Relaxed surfaces of BiLa2TaO7 (Cmcm)

Miller indices refer to the conventional cell with roughly a = 7.7 Å, b = 11.0 Å, c = 7.8 Å. A slab's termination, or an adsorbate's site, needn't be the most stable one. Unless it was free, the lattice is the bulk crystal's, which may come from another functional.

A (110) slab (4 Bi, 8 La, 28 O and 4 Ta atoms), relaxed in r2SCAN+rVV10 with the first 18 atoms held:
44
Lattice="6.7164 0 0 0 7.7326 0 0 0 28.3025" pbc="T T F"
O 4.946 1.933 11.866
Ta 4.479 0 12.196
La 0.882 1.933 12.21
Ta 4.479 3.866 12.196
La 1.36 5.799 12.183
O 4.012 5.799 12.526
O 6.406 4.09 12.61
O 6.406 7.509 12.61
O 4.226 0.224 14.151
O 4.226 3.643 14.151
O 1.184 5.799 14.525
O 1.136 1.933 14.559
La 3.451 5.799 15.141
Bi 0 0 15.362
Bi 0 3.866 15.362
La 3.266 1.933 15.583
O 5.532 1.933 16.199
O 5.58 5.799 16.165
O 6.416 0.139 7.833
O 3.431 5.496 7.934
O 3.396 2.336 8.15
Bi 1.663 0.149 8.694
La 5.498 5.909 8.704
Bi 2.59 3.995 9.099
La 5.28 1.743 9.229
O 0.859 1.776 9.823
O 0.948 6.201 9.831
O 4.68 4.082 10.171
O 4.71 7.439 10.241
O 2.569 3.627 11.824
O 2.576 0.273 11.981
O 2.484 4.031 16.502
O 2.291 7.501 16.476
O 0.176 3.854 17.572
O 2.759 1.865 18.103
Ta 2.322 7.665 18.32
Ta 2.202 3.834 18.468
La 5.88 5.782 18.55
La 5.646 2.128 18.603
O 0.432 0.266 18.674
O 1.831 5.789 18.721
O 4.14 7.442 18.874
O 4.106 4.085 18.957
O 1.022 3.22 19.764

A (011) slab (8 Bi, 16 La, 56 O and 8 Ta atoms), relaxed in r2SCAN+rVV10 with the first 38 atoms held:
88
Lattice="7.7529 0 0 0 13.4211 0 0 0 27.6215" pbc="T T F"
O 3.876 4.412 11.486
O 0 11.17 11.452
O 1.45 7.931 11.644
O 6.303 7.931 11.644
La 2.065 10.232 12.114
La 5.688 10.232 12.114
Bi 0 0 12.231
Ta 3.876 0 12.231
Ta 0 6.711 12.231
Bi 3.876 6.711 12.231
La 2.065 3.19 12.348
La 5.688 3.19 12.348
O 1.45 5.491 12.817
O 6.303 5.491 12.817
O 0 2.251 13.009
O 3.876 9.009 12.975
O 2.426 12.459 13.183
O 5.327 12.459 13.183
O 3.876 1.581 13.481
O 0 7.357 14.14
O 1.45 9.9 14.439
O 6.303 9.9 14.439
O 3.876 6.687 14.612
O 0 13.35 14.646
O 2.426 3.448 14.805
O 5.327 3.448 14.805
La 1.811 5.749 15.274
La 5.942 5.749 15.274
Bi 0 2.228 15.391
Ta 3.876 2.228 15.391
Ta 0 8.938 15.391
Bi 3.876 8.938 15.391
La 1.811 12.128 15.508
La 5.942 12.128 15.508
O 2.426 1.008 15.977
O 5.327 1.008 15.977
O 0 4.526 16.136
O 3.876 11.189 16.169
O 0 2.715 7.997
O 1.44 5.461 8.166
O 6.313 5.461 8.166
O 2.479 12.427 8.487
O 5.274 12.427 8.487
O 3.876 2.34 8.645
O 0 8.954 8.657
Ta 0 4.417 8.901
La 1.811 1.314 8.958
La 5.942 1.314 8.958
Bi 0 11.004 9.174
Ta 3.876 11.37 9.201
Bi 3.876 4.354 9.292
La 1.766 7.533 9.259
La 5.987 7.533 9.259
O 2.428 9.986 9.576
O 5.324 9.986 9.576
O 0 0.243 9.988
O 3.876 6.945 9.988
O 1.54 3.55 10.052
O 6.213 3.55 10.052
O 0 6.069 10.352
O 3.876 11.785 11.046
O 2.449 0.931 11.266
O 5.304 0.931 11.266
O 1.427 8.007 16.355
O 6.326 8.007 16.355
O 0 10.575 16.576
O 3.876 2.869 17.27
O 0 1.993 17.633
O 2.337 5.389 17.569
O 5.416 5.389 17.569
O 3.876 8.695 17.633
O 1.448 12.373 18.045
O 6.305 12.373 18.045
Bi 0 4.584 18.329
La 2.111 1.405 18.362
La 5.642 1.405 18.362
Ta 0 10.989 18.42
Bi 3.876 11.355 18.448
Ta 3.876 4.522 18.72
La 2.065 7.624 18.663
La 5.688 7.624 18.663
O 0 6.598 18.976
O 3.876 13.406 18.964
O 1.397 9.932 19.135
O 6.356 9.932 19.135
O 2.436 3.477 19.455
O 5.316 3.477 19.455
O 3.876 6.224 19.624

A (221) slab (8 Bi, 16 La, 56 O and 8 Ta atoms), relaxed in r2SCAN+rVV10 with the first 33 atoms held:
88
Lattice="6.7164 0 0 2.2417 16.711 0 0 0 27.3974" pbc="T T F"
O 1.105 0.305 11.796
Bi 2.242 2.399 11.785
O 3.378 4.492 11.775
Ta 6.721 10.754 11.785
O 6.468 6.228 12.045
O 1.932 10.39 12.084
O 7.188 12.668 12.212
La 3.124 12.538 12.53
La 5.508 4.104 12.722
O 4.732 1.733 12.821
O 4.794 14.282 12.782
O 3.426 8.083 13.208
O 1.058 3.871 13.292
Bi 2.242 5.977 13.25
Ta 6.721 14.332 13.25
O 6.468 10.221 13.679
O 1.932 14.382 13.718
La 5.692 7.849 13.778
La 3.601 16.126 13.97
O 6.254 15.996 14.288
O 2.552 1.563 14.417
O 4.732 5.725 14.456
Ta 4.479 1.199 14.715
O 1.105 7.462 14.726
Bi 2.242 9.555 14.715
O 3.378 11.648 14.704
O 6.406 0.835 15.013
O 6.468 13.385 14.975
O 4.946 3.113 15.142
La 0.882 2.983 15.46
O 2.552 4.727 15.712
La 5.508 11.26 15.652
O 4.732 8.889 15.751
O 1.99 12.495 7.793
La 3.737 2.19 7.992
La 7.91 10.253 8.152
O 1.758 3.484 8.261
O 6.009 1.859 8.389
O 4.854 4.178 8.545
Bi 3.984 12.27 8.453
O 5.469 14.269 8.756
Ta 6.687 3.569 8.972
O 7.625 8.191 8.988
O 3.293 10.252 8.954
O 7.172 5.457 9.403
O 2.3 15.631 9.421
La 3.034 5.535 9.645
La 7.555 13.742 9.64
O 4.837 7.073 9.826
O 6.948 11.279 9.862
O 3.466 1.449 9.954
O 3.304 13.187 10.228
Ta 6.705 7.151 10.342
Bi 4.236 15.282 10.263
O 6.785 2.996 10.744
La 5.713 0.604 10.776
La 3.596 9.009 11.002
O 2.02 7.008 11.069
O 6.23 8.832 11.355
O 7.06 15.281 11.544
O 4.811 11.055 11.71
O 3.608 14.888 15.912
Bi 2.067 13.467 16.021
Ta 4.404 4.712 16.171
O 7.708 10.517 16.536
O 4.052 0.801 16.585
O 6.413 4.834 16.768
La 5.635 15.139 16.981
O 4.109 6.47 17.102
La 1.52 6.514 17.229
Ta 4.615 8.253 17.512
O 7.895 14.768 17.458
O 4.217 3.67 17.749
O 4.798 12.918 17.654
Bi 0.033 0.127 17.773
O 1.051 2.415 17.817
O 5.046 10.241 17.919
O 6.345 7.95 18.213
O 2.86 8.527 18.2
O 4.335 16.427 18.506
La 3.387 1.671 18.674
La 7.723 10.102 18.747
Bi 6.583 3.879 18.778
O 1.442 5.184 18.966
Ta 4.598 11.676 19.024
O 5.452 0.914 19.218
O 2.865 11.334 19.572
O 6.097 11.503 20.056

A (112) slab (8 Bi, 16 La, 56 O and 8 Ta atoms), relaxed in r2SCAN+rVV10 with the first 34 atoms held:
88
Lattice="6.7164 0 0 -2.2329 14.8369 0 0 0 28.8527" pbc="T T F"
O 3.426 9.14 12.34
O 1.136 1.693 12.358
O 2.552 4.953 12.37
La -1.024 8.614 12.662
Ta 4.479 4.717 12.777
O 1.932 11.665 12.801
Ta 0.004 12.135 12.777
O 4.794 12.605 12.752
La 3.266 0.819 12.892
O 5.532 0.293 13.213
O -0.31 4.48 13.183
O 1.105 7.741 13.195
O 4.226 2.932 13.604
O -0.249 10.583 13.986
O 0.471 13.424 14.254
Bi 0 2.015 14.426
La 1.36 5.736 14.419
Bi 2.242 9.433 14.426
La 3.124 13.131 14.433
O 4.012 5.443 14.598
O 4.732 8.283 14.866
O 2.49 1.098 15.248
O 1.184 3.737 15.64
O 3.378 11.126 15.658
O -1.923 14.387 15.67
La 3.451 3.211 15.961
O -0.31 6.262 16.101
Ta 4.479 6.732 16.076
O 2.552 7.202 16.051
Ta 0.004 14.15 16.076
La -1.209 10.253 16.191
O 5.58 2.337 16.495
O 1.058 9.727 16.512
O 1.932 13.913 16.483
La 1.525 1.921 8.045
Bi -1.878 12.633 7.951
O 3.83 1.268 8.144
O 5.18 3.875 8.263
O 0.14 11.992 8.445
O -0.875 14.582 8.362
O 4.75 10.691 8.949
O 3.302 7.151 9.199
La 1.295 13.956 9.312
Ta 4.576 2.577 9.425
La 5.186 6.071 9.523
O 3.524 13.165 9.541
Ta -0.125 10.279 9.559
O -0.133 1.987 9.666
O 2.658 3.001 9.667
O -0.373 8.426 9.722
O 1.733 10.269 9.754
O 0.747 5.818 10.015
Bi 1.885 7.538 10.603
O 4.487 0.91 10.752
O 4.916 3.877 10.963
La 3.486 11.084 11.09
Bi 6.554 0.208 11.229
La 0.89 3.843 11.172
O -0.58 10.76 11.327
O 0.406 13.561 11.461
O 4.936 6.408 11.922
O -0.351 12.387 16.887
O 4.223 5.194 17.303
Bi -0.212 4.31 17.531
O 5.124 8.073 17.577
La 5.897 0.343 17.679
Bi 2.271 11.277 17.744
O 1.766 0.032 17.904
La 1.076 7.725 17.944
O 2.621 2.738 18.177
O 4.484 10.656 18.337
O 1.086 5.542 18.657
O 2.279 9.503 18.993
Ta 4.138 8.79 19.144
La -0.95 12.603 19.178
O 3.2 7.142 19.343
O 3.613 13.377 19.292
O 4.27 0.777 19.481
Ta 2.24 1.385 19.502
La 3.119 4.826 19.451
O 0.346 1.634 19.615
O 5.329 4.056 19.778
O 1.188 12.057 19.828
O 5.212 8.964 20.537
O -0.036 14.501 20.557
Bi 2.036 13.689 20.708
O 2.88 2.636 20.836
La 5.303 2.333 20.914

A (110) slab (4 Bi, 8 La, 28 O and 4 Ta atoms), relaxed in r2SCAN+rVV10 with the first 12 atoms held:
44
Lattice="6.7164 0 0 0 7.7326 0 0 0 28.3025" pbc="T T F"
O 1.984 0.224 12.94
O 1.984 3.643 12.94
O 5.611 1.933 13.348
O 5.659 5.799 13.314
La 1.209 5.799 13.931
Bi 4.475 0 14.151
Bi 4.475 3.866 14.151
La 1.024 1.933 14.372
O 3.291 1.933 14.988
O 3.338 5.799 14.954
O 0.249 4.09 15.362
O 0.249 7.509 15.362
La 3.028 1.804 8.315
Bi 0.071 3.743 8.317
O 5.087 2.346 8.616
O 5.952 5.521 8.563
O 2.348 3.915 9.019
O 3.076 7.547 9.316
O 0.244 3.603 10.512
O 0.388 0.343 10.6
O 2.695 1.953 10.73
La 5.719 5.957 10.836
La 5.309 1.917 11.046
Ta 2.28 3.902 11.009
Ta 2.218 7.705 11.04
O 4.137 4.169 11.262
O 1.694 5.797 11.295
O 4.209 7.596 11.769
O 4.74 3.73 16.533
O 4.812 0.303 17.04
O 0.539 1.931 17.007
Ta 6.669 0.036 17.294
Ta 0.015 3.839 17.263
La 3.64 5.783 17.257
La 3.231 2.091 17.467
O 6.254 5.819 17.572
O 1.845 4.21 17.702
O 1.989 7.469 17.791
O 5.873 3.681 18.987
O 6.601 0.049 19.283
O 2.998 1.655 19.74
O 3.863 6.212 19.687
La 5.921 5.67 19.988
Bi 2.162 7.609 19.985

A (001) slab (4 Bi, 8 La, 28 O and 4 Ta atoms), relaxed in r2SCAN+rVV10 with the first 22 atoms held:
44
Lattice="6.7164 0 0 -2.2417 6.3313 0 0 0 29.3958" pbc="T T F"
O 0.31 2.752 11.686
O 1.984 5.12 11.686
Bi 0 0 11.91
Ta 2.237 3.166 11.91
O 2.49 1.211 12.134
O 4.164 3.58 12.134
O 5.58 0.803 13.843
La -0.882 3.152 13.843
O 1.77 3.496 13.843
O -1.058 5.494 13.843
La 1.209 6.111 13.843
O 2.49 1.211 15.553
O 4.164 3.58 15.553
Bi 0 0 15.776
Ta 2.237 3.166 15.776
O 0.31 2.752 16
O 1.984 5.12 16
La 3.266 0.221 17.709
O 5.532 0.837 17.709
O 2.704 2.836 17.709
La 5.357 3.179 17.709
O -1.105 5.528 17.709
O 2.552 1.22 7.81
O 4.177 3.519 7.81
Bi 6.472 0.172 8.21
Ta 2.372 3.071 8.208
O 0.411 2.635 8.348
O 2.128 5.064 8.348
La 3.219 0.146 9.801
La 5.412 3.248 9.801
O -1.295 5.662 9.785
O 5.47 0.881 9.932
O 2.824 2.751 10.017
O 0.328 2.706 19.414
O 2.033 5.118 19.414
Ta 2.26 3.15 19.725
Bi -2.199 6.301 19.716
O 2.545 1.203 19.923
O 4.19 3.531 19.923
O 5.522 0.844 21.444
La -0.765 3.096 21.428
O -0.901 5.383 21.412
La 1.301 6.019 21.428
O 1.66 3.574 21.549

A (110) slab (6 Bi, 12 La, 42 O and 6 Ta atoms), relaxed in r2SCAN+rVV10 with the first 27 atoms held:
66
Lattice="6.7164 0 0 0 7.7326 0 0 0 34.6338" pbc="T T F"
O 4.226 0.224 14.151
O 4.226 3.643 14.151
O 1.184 5.799 14.525
O 1.136 1.933 14.559
La 3.451 5.799 15.141
Bi 0 0 15.362
Bi 0 3.866 15.362
La 3.266 1.933 15.583
O 5.532 1.933 16.199
O 5.58 5.799 16.165
O 2.49 4.09 16.573
O 2.49 7.509 16.573
O 0.31 0.224 18.114
O 0.31 3.643 18.114
O 2.704 1.933 18.198
Ta 2.237 0 18.528
La 5.357 1.933 18.541
Ta 2.237 3.866 18.528
La 5.834 5.799 18.514
O 4.164 4.09 18.942
O 1.77 5.799 18.858
O 4.164 7.509 18.942
O 1.984 0.224 20.483
O 1.984 3.643 20.483
O 5.611 1.933 20.89
O 5.659 5.799 20.857
La 1.209 5.799 21.473
O 6.29 0.151 7.802
O 3.382 5.482 7.902
O 3.285 2.316 8.154
Bi 1.565 0.189 8.584
La 5.43 5.905 8.715
Bi 2.534 4.011 9.095
La 5.18 1.737 9.235
O 0.787 1.76 9.795
O 0.914 6.256 9.783
O 4.57 4.078 10.155
O 4.677 7.421 10.271
O 4.885 1.935 11.807
O 2.505 3.647 11.87
O 2.531 0.306 12.011
La 1.293 5.886 12.108
Ta 4.416 0.004 12.232
La 0.817 1.954 12.167
Ta 4.418 3.861 12.23
O 6.345 4.141 12.447
O 3.968 5.796 12.512
O 6.376 7.556 12.697
Bi 4.243 0.1 21.533
Bi 4.69 4.016 21.805
La 1.046 1.974 21.941
O 3.274 6.068 22.709
O 0.064 4.053 22.754
O 0.088 7.528 22.83
O 3.23 1.534 22.878
O 4.548 3.855 24.013
O 0.423 1.927 24.392
Ta 0.039 7.7 24.682
Ta 6.608 3.847 24.854
O 6.254 5.806 24.97
La 3.583 5.873 24.972
La 3.35 2.098 25.091
O 4.937 0.305 25.253
O 1.788 4.115 25.284
O 1.799 7.534 25.394
O 5.547 3.303 26.229

A (011) slab (12 Bi, 24 La, 84 O and 12 Ta atoms), relaxed in r2SCAN+rVV10 with the first 44 atoms held:
132
Lattice="7.7529 0 0 0 13.4211 0 0 0 33.9417" pbc="T T F"
O 0 7.357 14.14
O 1.45 9.9 14.439
O 6.303 9.9 14.439
O 3.876 6.687 14.612
O 0 13.35 14.646
O 2.426 3.448 14.805
O 5.327 3.448 14.805
La 1.811 5.749 15.274
La 5.942 5.749 15.274
Bi 0 2.228 15.391
Ta 3.876 2.228 15.391
Ta 0 8.938 15.391
Bi 3.876 8.938 15.391
La 1.811 12.128 15.508
La 5.942 12.128 15.508
O 2.426 1.008 15.977
O 5.327 1.008 15.977
O 0 4.526 16.136
O 3.876 11.189 16.169
O 1.45 7.976 16.343
O 6.303 7.976 16.343
O 0 10.519 16.641
O 3.876 2.874 17.3
O 2.426 5.417 17.599
O 5.327 5.417 17.599
O 0 2.204 17.773
O 3.876 8.867 17.806
O 1.45 12.386 17.965
O 6.303 12.386 17.965
La 2.065 1.266 18.434
La 5.688 1.266 18.434
Bi 0 4.455 18.551
Ta 3.876 4.455 18.551
Ta 0 11.166 18.551
Bi 3.876 11.166 18.551
La 2.065 7.645 18.668
La 5.688 7.645 18.668
O 1.45 9.946 19.137
O 6.303 9.946 19.137
O 3.876 0.043 19.296
O 0 6.706 19.329
O 2.426 3.493 19.503
O 5.327 3.493 19.503
O 3.876 6.036 19.801
O 0 2.653 7.898
O 1.497 5.353 8.227
O 6.256 5.353 8.227
O 0 8.835 8.494
O 2.486 12.394 8.469
O 5.266 12.394 8.469
O 3.876 2.349 8.629
La 1.839 1.258 8.916
La 5.914 1.258 8.916
Ta 0 4.281 8.891
Bi 0 10.89 8.937
Bi 3.876 4.405 9.152
La 1.763 7.491 9.239
La 5.99 7.491 9.239
Ta 3.876 11.319 9.198
O 2.448 9.914 9.493
O 5.305 9.914 9.493
O 0 0.267 9.923
O 3.876 6.942 9.956
O 1.413 3.413 10.064
O 6.34 3.413 10.064
O 0 6.045 10.354
O 0 10.872 11.034
O 3.876 11.758 11.032
O 2.395 0.851 11.305
O 5.358 0.851 11.305
O 3.876 4.29 11.277
O 1.522 7.851 11.667
O 6.231 7.851 11.667
Bi 0 0.1 12.076
La 2.023 10.208 12.068
La 5.73 10.208 12.068
Ta 0 6.599 12.218
Bi 3.876 6.901 12.211
La 2.055 3.176 12.285
La 5.698 3.176 12.285
Ta 3.876 13.414 12.315
O 0 2.128 12.856
O 1.402 5.405 12.851
O 6.351 5.405 12.851
O 3.876 9.003 12.853
O 2.486 12.355 13.208
O 5.267 12.355 13.208
O 3.876 1.57 13.475
O 0 11.823 20.466
O 1.39 1.038 20.733
O 6.363 1.038 20.733
O 0 4.391 21.089
O 2.475 7.989 21.091
O 5.278 7.989 21.091
O 3.876 11.265 21.085
Ta 0 13.4 21.626
Bi 0 6.493 21.731
Ta 3.876 6.795 21.723
La 1.822 10.217 21.657
La 5.931 10.217 21.657
La 1.854 3.185 21.874
La 5.899 3.185 21.874
Bi 3.876 13.293 21.866
O 2.354 5.542 22.275
O 5.399 5.542 22.275
O 1.481 12.542 22.637
O 6.272 12.542 22.637
O 0 9.104 22.664
O 0 1.636 22.91
O 3.876 2.521 22.908
O 3.876 7.348 23.588
O 2.464 9.98 23.877
O 5.289 9.98 23.877
O 0 6.451 23.986
O 3.876 13.126 24.018
O 1.429 3.479 24.449
O 6.324 3.479 24.449
Ta 0 2.074 24.743
La 2.113 5.903 24.702
La 5.64 5.903 24.702
Bi 0 8.988 24.79
Bi 3.876 2.503 25.005
La 2.037 12.135 25.026
La 5.716 12.135 25.026
Ta 3.876 9.113 25.051
O 0 11.044 25.312
O 3.876 4.558 25.448
O 1.39 0.999 25.473
O 6.363 0.999 25.473
O 2.379 8.04 25.715
O 5.374 8.04 25.715
O 3.876 10.741 26.043

A (221) slab (12 Bi, 24 La, 84 O and 12 Ta atoms), relaxed in r2SCAN+rVV10 with the first 47 atoms held:
132
Lattice="6.7164 0 0 2.2417 16.711 0 0 0 33.2567" pbc="T T F"
O 6.468 10.221 13.679
O 1.932 14.382 13.718
La 5.692 7.849 13.778
La 3.601 16.126 13.97
O 6.254 15.996 14.288
O 2.552 1.563 14.417
O 4.732 5.725 14.456
Ta 4.479 1.199 14.715
O 1.105 7.462 14.726
Bi 2.242 9.555 14.715
O 3.378 11.648 14.704
O 6.406 0.835 15.013
O 6.468 13.385 14.975
O 4.946 3.113 15.142
La 0.882 2.983 15.46
O 2.552 4.727 15.712
La 5.508 11.26 15.652
O 4.732 8.889 15.751
O 3.426 15.239 16.138
Ta 4.479 4.777 16.18
O 7.774 11.027 16.222
Bi 2.242 13.133 16.18
O 4.226 0.666 16.609
O 6.406 4.828 16.648
La 5.692 15.006 16.708
La 1.36 6.572 16.9
O 4.012 6.441 17.218
O 2.552 8.719 17.346
O 4.732 12.881 17.385
Bi 0 0 17.645
O 1.136 2.093 17.634
Ta 4.479 8.355 17.645
O 7.822 14.618 17.656
O 4.226 3.83 17.904
O 6.406 7.992 17.943
O 4.946 10.27 18.072
La 7.598 10.139 18.39
La 3.266 1.705 18.581
O 2.552 11.883 18.642
O 4.732 16.045 18.681
Bi 6.716 3.578 19.11
O 1.184 5.684 19.068
Ta 4.479 11.934 19.11
O 5.532 1.472 19.152
O 4.226 7.822 19.539
La 3.451 5.451 19.638
O 6.406 11.984 19.577
O 1.905 12.557 7.777
La 3.585 2.065 8.006
La 7.825 10.324 8.122
O 1.66 3.409 8.345
O 5.871 1.833 8.429
O 4.726 4.146 8.457
Bi 3.907 12.343 8.474
O 5.408 14.333 8.833
O 7.412 8.216 8.889
O 3.226 10.262 8.866
Ta 6.543 3.568 8.981
O 7.076 5.468 9.389
La 2.961 5.518 9.488
O 2.357 15.703 9.503
O 3.311 0.787 9.686
La 7.568 13.778 9.668
O 4.776 7.084 9.843
O 6.9 11.28 9.87
O 3.195 13.126 10.245
Ta 6.637 7.181 10.286
Bi 4.349 15.475 10.285
La 5.656 0.641 10.733
O 6.514 3.06 10.739
O 1.971 7.145 10.95
La 3.6 9.082 10.905
O 6.174 8.839 11.356
O 3.38 4.597 11.479
O 6.978 15.311 11.551
O 4.769 11.058 11.733
Ta 6.666 10.765 11.815
O 0.967 0.617 11.976
Bi 2.212 2.362 12.144
O 6.544 6.251 12.109
O 1.898 10.355 12.096
O 7.171 12.685 12.15
La 3.057 12.522 12.534
La 5.396 4.163 12.722
O 4.672 1.742 12.792
O 4.783 14.196 12.875
Bi 2.168 6.247 12.984
O 3.421 8.09 13.117
O 0.93 3.658 13.218
Ta 6.699 14.33 13.238
La 8.166 13.771 19.805
O 2.523 15.945 20.001
O 4.05 13.604 20.138
O 2.466 3.326 20.226
Bi 6.629 7.19 20.383
O 1.221 9.037 20.434
Ta 4.499 15.514 20.537
O 5.549 5.013 20.728
O 6.376 15.138 20.826
O 2.804 0.74 20.91
O 4.281 10.987 20.862
La 5.45 0.556 21.293
O 6.985 2.411 21.473
La 3.321 8.914 21.506
O 2.322 6.486 21.559
Bi 6.565 11.087 21.833
O 8.12 12.533 21.761
Ta 2.162 2.322 21.949
O 3.774 15.202 22.325
O 5.457 8.242 22.391
O 4.13 2.434 22.603
O 1.869 4.055 22.922
La 3.372 12.765 22.916
La 5.98 4.14 23.046
O 5.659 12.35 23.241
Ta 2.328 5.862 23.314
O 1.846 1.239 23.463
O 2.529 10.548 23.512
Bi 6.749 14.42 23.592
O 2.78 7.851 23.731
O 7.684 16.706 23.688
O 4.088 5.573 23.974
O 7.311 6.107 24.056
O 2.033 14.031 24.424
La 3.305 16.022 24.518
Bi 4.289 1.518 24.593
La 5.466 7.71 24.562
O 5.89 2.742 24.808
Ta 2.333 9.269 24.857
O 5.294 15.061 24.949
O 7.323 8.932 25.421
O 3.827 9.097 25.891

A (112) slab (12 Bi, 24 La, 84 O and 12 Ta atoms), relaxed in r2SCAN+rVV10 with the first 40 atoms held:
132
Lattice="6.7164 0 0 -2.2329 14.8369 0 0 0 35.4521" pbc="T T F"
O 4.012 5.443 14.598
O 4.732 8.283 14.866
O 2.49 1.098 15.248
O 1.184 3.737 15.64
O 3.378 11.126 15.658
O -1.923 14.387 15.67
La 3.451 3.211 15.961
O -0.31 6.262 16.101
Ta 4.479 6.732 16.076
O 2.552 7.202 16.051
Ta 0.004 14.15 16.076
La -1.209 10.253 16.191
O 5.58 2.337 16.495
O 1.058 9.727 16.512
O 1.932 13.913 16.483
O -0.249 12.365 16.904
O 4.226 5.18 17.286
O 4.946 8.021 17.554
La 5.834 0.332 17.719
Bi 0 4.03 17.726
La 0.882 7.728 17.733
Bi 2.242 11.448 17.726
O 1.77 0.039 17.898
O 2.49 2.88 18.166
O 4.732 10.532 18.548
O 3.426 13.17 18.94
O 1.136 5.723 18.957
O 2.552 8.983 18.969
La -1.024 12.644 19.261
O 4.164 0.858 19.401
Ta 2.237 1.328 19.376
O 0.31 1.798 19.351
Ta 4.479 8.747 19.376
La 3.266 4.849 19.491
O 5.532 4.323 19.812
O -0.31 8.51 19.783
O 1.105 11.771 19.794
O 4.226 6.962 20.204
O -0.249 14.613 20.586
O 2.704 2.617 20.854
Bi -1.903 12.654 7.848
La 1.459 1.965 7.967
O 3.794 1.364 8.057
O -0.902 14.619 8.223
O 5.166 4.011 8.274
O 0.105 12.028 8.438
O 4.702 10.746 8.915
O 3.216 7.144 9.257
O 3.424 13.201 9.35
La 1.236 14.023 9.25
Ta 4.521 2.638 9.352
La 5.155 6.132 9.538
O -0.39 8.455 9.513
Ta -0.183 10.324 9.538
O -0.195 2.038 9.559
O 2.614 3.126 9.555
O 1.691 10.277 9.748
O 0.647 5.958 10.357
Bi 1.812 7.785 10.572
O 4.382 1.018 10.682
O 4.921 3.871 10.977
La 3.459 11.221 11.028
La 0.863 3.817 11.125
Bi 6.438 0.248 11.213
O -0.637 10.722 11.319
O 0.456 13.485 11.425
O 4.743 6.349 11.976
O 1.024 1.651 12.22
O 3.408 9.267 12.177
O 2.588 4.433 12.596
La -1.215 8.52 12.716
Ta 4.478 4.635 12.782
Ta -0.021 12.176 12.792
O 4.819 12.557 12.768
La 3.178 0.876 12.897
O 1.921 11.595 12.857
O 5.39 0.156 13.067
O -0.286 4.346 13.279
O 0.967 7.83 13.314
O 4.436 2.785 13.747
O -0.188 10.545 13.955
O 0.444 13.455 14.196
Bi 2.017 9.59 14.25
La 1.4 5.839 14.399
Bi -0.089 2.31 14.456
La 3.153 13.125 14.472
La 1.291 9.77 21.016
Bi 2.533 13.3 21.038
La 5.353 2.223 21.092
Bi 0.001 5.757 21.063
O 3.917 9.498 21.214
O 4.591 12.305 21.422
O 2.39 5.177 21.784
O 5.731 0.16 22.125
O 0.251 3.756 22.192
O 1.264 7.94 22.492
La 3.457 7.184 22.552
Ta 2.267 3.406 22.688
O -0.462 10.166 22.674
Ta 4.313 10.721 22.695
O 2.49 11.343 22.789
La -1.027 14.217 22.755
O 5.537 6.218 22.997
O 4.133 3.256 23.097
O 1.685 1.672 23.339
O 1.044 13.838 23.783
O 4.059 9.245 23.922
Bi -0.137 8.441 24.034
O -1.64 12.055 24.103
La 5.916 4.424 24.336
O 1.762 4.068 24.514
Bi 4.713 0.397 24.641
O 2.781 6.672 24.842
O -1.924 14.561 25.043
O 1.124 9.612 25.239
La 1.11 11.924 25.163
La 1.356 1.814 25.682
Ta 4.45 12.693 25.78
O 5.91 2.518 25.955
O 2.664 13.602 26.008
La 3.144 8.808 26.08
O 4.331 4.761 26.191
Ta 2.277 5.396 26.172
O 3.356 11.176 26.164
O 0.389 5.69 26.259
O 3.49 1.23 26.372
O 5.287 8.179 26.719
O -0.729 12.536 26.743
O 2.242 3.627 27.157
Bi 4.32 2.866 27.348
O 2.876 6.618 27.518
La 5.349 6.381 27.63

A (110) slab (6 Bi, 12 La, 42 O and 6 Ta atoms), relaxed in r2SCAN+rVV10 with the first 30 atoms held:
66
Lattice="6.7164 0 0 0 7.7326 0 0 0 34.6338" pbc="T T F"
O 5.611 1.933 13.348
O 5.659 5.799 13.314
La 1.209 5.799 13.931
Bi 4.475 0 14.151
Bi 4.475 3.866 14.151
La 1.024 1.933 14.372
O 3.291 1.933 14.988
O 3.338 5.799 14.954
O 0.249 4.09 15.362
O 0.249 7.509 15.362
O 4.785 0.224 16.903
O 4.785 3.643 16.903
O 0.463 1.933 16.987
Ta 6.712 0 17.317
La 3.115 1.933 17.33
Ta 6.712 3.866 17.317
La 3.593 5.799 17.304
O 6.245 5.799 17.647
O 1.923 4.09 17.731
O 1.923 7.509 17.731
O 6.459 0.224 19.272
O 6.459 3.643 19.272
O 3.417 5.799 19.646
O 3.369 1.933 19.679
La 5.683 5.799 20.262
Bi 2.233 0 20.483
Bi 2.233 3.866 20.483
La 5.499 1.933 20.703
O 1.049 1.933 21.319
O 1.097 5.799 21.286
La 3.036 1.82 8.311
Bi 0.056 3.774 8.296
O 5.129 2.321 8.603
O 5.886 5.528 8.572
O 2.392 3.936 9.011
O 2.835 7.564 9.252
O 0.269 3.632 10.463
O 2.744 1.971 10.727
O 0.399 0.374 10.837
La 5.786 5.964 10.861
Ta 2.309 3.937 10.985
Ta 2.273 0.007 11.082
La 5.347 1.954 11.055
O 1.739 5.821 11.297
O 4.159 4.179 11.375
O 4.245 7.597 11.618
O 1.867 3.621 12.851
O 2.143 0.174 13.074
O 4.564 4.04 21.559
O 4.841 7.488 21.783
O 2.462 3.731 23.016
O 2.549 0.313 23.259
O 4.969 1.955 23.337
Ta 4.399 0.071 23.649
Ta 4.434 3.874 23.551
La 1.361 5.82 23.579
La 0.921 2.097 23.773
O 6.309 4.24 23.796
O 3.964 5.837 23.906
O 6.439 7.498 24.171
O 3.873 3.698 25.382
O 4.316 0.069 25.623
O 1.579 6.188 26.031
O 0.822 1.661 26.062
La 3.671 5.687 26.323
Bi 6.652 7.641 26.338
